Relaxed point defects in Ti4Ge3Si (P21/m)

Each is one defect in a periodic cell, named by the atoms that it adds and removes. Nearby atoms may have rearranged, and its site needn't be the most stable one. Unless it was free, the lattice is the bulk crystal's, which may come from another functional.

One interstitial He atom (Ge24HeSi8Ti32), relaxed in r2SCAN with the lattice free:
65
Lattice="-5.0486 0 -13.358 10.132 7.4213 13.3528 10.1321 -7.4212 13.3528" pbc="T T T"
Ti -1.801 -0.924 -8.063
Ge -0.813 0.961 -6.419
Ti -0.503 -0.924 -4.464
Si 1.774 2.761 -3.65
Si 1.859 -0.924 -3.644
Ti 0.661 0.906 -2.234
Ti 3.204 -4.652 -1.222
Ti 3.213 -0.924 -1.219
Ti 3.204 2.804 -1.222
Ge 0.794 -0.924 -0.365
Ge 4.257 -2.789 0.314
Ge 4.257 0.941 0.314
Ge 4.256 4.649 0.316
Ti 1.848 0.93 1.164
Ti 4.379 -4.642 2.16
Ti 4.376 -0.924 2.162
Ti 4.379 2.794 2.16
Ge 6.825 -4.629 2.984
Ge 6.827 -0.924 2.983
Ge 6.825 2.781 2.984
Ge 6.829 6.497 2.98
Si 3.272 -2.796 3.584
Si 3.272 0.948 3.584
Ti 5.687 -2.777 4.449
Ti 5.687 0.929 4.449
Ti 5.69 4.646 4.455
Ti 8.299 -4.611 5.373
Ti 8.314 -0.924 5.39
Ti 8.299 2.763 5.373
Ge 5.888 -4.622 6.297
Ge 5.888 -0.924 6.3
Ge 5.888 2.774 6.297
Ge 9.319 4.612 6.933
Ge 9.309 -2.775 6.964
Ge 9.309 0.927 6.964
Ti 6.895 -2.761 7.9
Ti 6.895 0.913 7.9
Ti 6.829 4.548 7.917
He 8.145 6.497 7.951
Ti 9.5 -4.636 8.822
Ti 9.487 -0.924 8.811
Ti 9.5 2.788 8.822
Si 11.906 2.813 9.703
Si 11.785 -0.924 9.83
Ge 8.376 -2.79 10.31
Ge 8.376 0.942 10.31
Ge 8.34 4.661 10.282
Ti 10.793 4.668 11.119
Ti 10.789 -2.823 11.167
Ti 10.789 0.975 11.167
Ti 13.328 -0.924 12.148
Ge 10.923 -4.658 12.992
Ge 10.914 -0.924 12.991
Ge 10.923 2.81 12.992
Ge 14.388 0.924 13.669
Ti 11.973 -2.78 14.511
Ti 11.973 0.932 14.511
Ti 11.98 4.644 14.517
Ti 14.518 -0.924 15.52
Si 13.407 -2.772 16.95
Si 13.407 0.924 16.95
Ti 15.822 0.927 17.807
Ge 16.059 -0.924 19.669
Ti 16.961 1.026 21.27
Ge 18.472 0.913 23.634

One interstitial Zn atom (Ge24Si8Ti32Zn), relaxed in r2SCAN with the lattice free:
65
Lattice="5.0829 7.4731 0.0184 0 14.9462 0 -10.1381 -22.4192 13.3639" pbc="T T T"
Ge 4.276 8.41 0.373
Ge 4.297 12.155 0.39
Ge 4.297 15.894 0.39
Ge 4.276 19.64 0.373
Ti 1.863 4.691 1.217
Ti 1.863 8.412 1.217
Ti 1.87 12.137 1.204
Ti 1.87 15.913 1.204
Ti -0.684 -0.922 2.218
Ti -0.679 2.788 2.203
Ti -0.681 6.551 2.216
Ti -0.679 10.315 2.203
Ge 1.761 2.844 3.038
Ge 1.766 6.551 3.047
Ge 1.761 10.259 3.038
Ge 1.766 14.025 2.997
Si -1.803 4.637 3.591
Si -1.803 8.466 3.591
Si -1.794 -2.775 3.656
Si -1.794 0.931 3.656
Ti 0.628 0.955 4.464
Ti 0.6 4.702 4.519
Ti 0.6 8.401 4.519
Ti 0.628 12.148 4.464
Ti -1.798 6.551 5.211
Ti -1.825 -4.647 5.423
Ti -1.825 2.804 5.423
Ti -1.837 -0.922 5.459
Ge -4.301 -8.395 6.268
Ge -4.238 -4.629 6.309
Ge -4.238 2.786 6.309
Ge -4.238 -0.922 6.373
Ge -0.827 -2.812 7.046
Ge -0.827 0.969 7.046
Ge -0.818 4.66 7.042
Ge -0.818 8.443 7.042
Zn -2.327 6.552 7.601
Ti -3.246 -2.765 7.987
Ti -3.246 0.921 7.987
Ti -3.317 -6.249 8.054
Ti -3.317 4.405 8.054
Ti -5.678 -12.142 8.902
Ti -5.676 -8.395 8.873
Ti -5.678 -4.647 8.902
Ti -5.505 -0.922 9.102
Si -3.275 -8.395 9.805
Si -3.152 -0.922 9.811
Si -3.268 -4.571 9.853
Si -3.268 2.728 9.853
Ge -6.821 -13.965 10.395
Ge -6.771 -10.26 10.386
Ge -6.771 -6.53 10.386
Ge -6.821 -2.824 10.395
Ti -4.348 -10.276 11.216
Ti -4.348 -6.513 11.216
Ti -4.365 -2.743 11.229
Ti -4.365 0.9 11.229
Ti -6.906 -15.868 12.189
Ti -6.895 -12.122 12.225
Ti -6.892 -8.395 12.212
Ti -6.895 -4.667 12.225
Ge -9.322 -19.609 13.043
Ge -9.319 -15.868 13.034
Ge -9.322 -12.127 13.043
Ge -9.307 -8.395 13.077
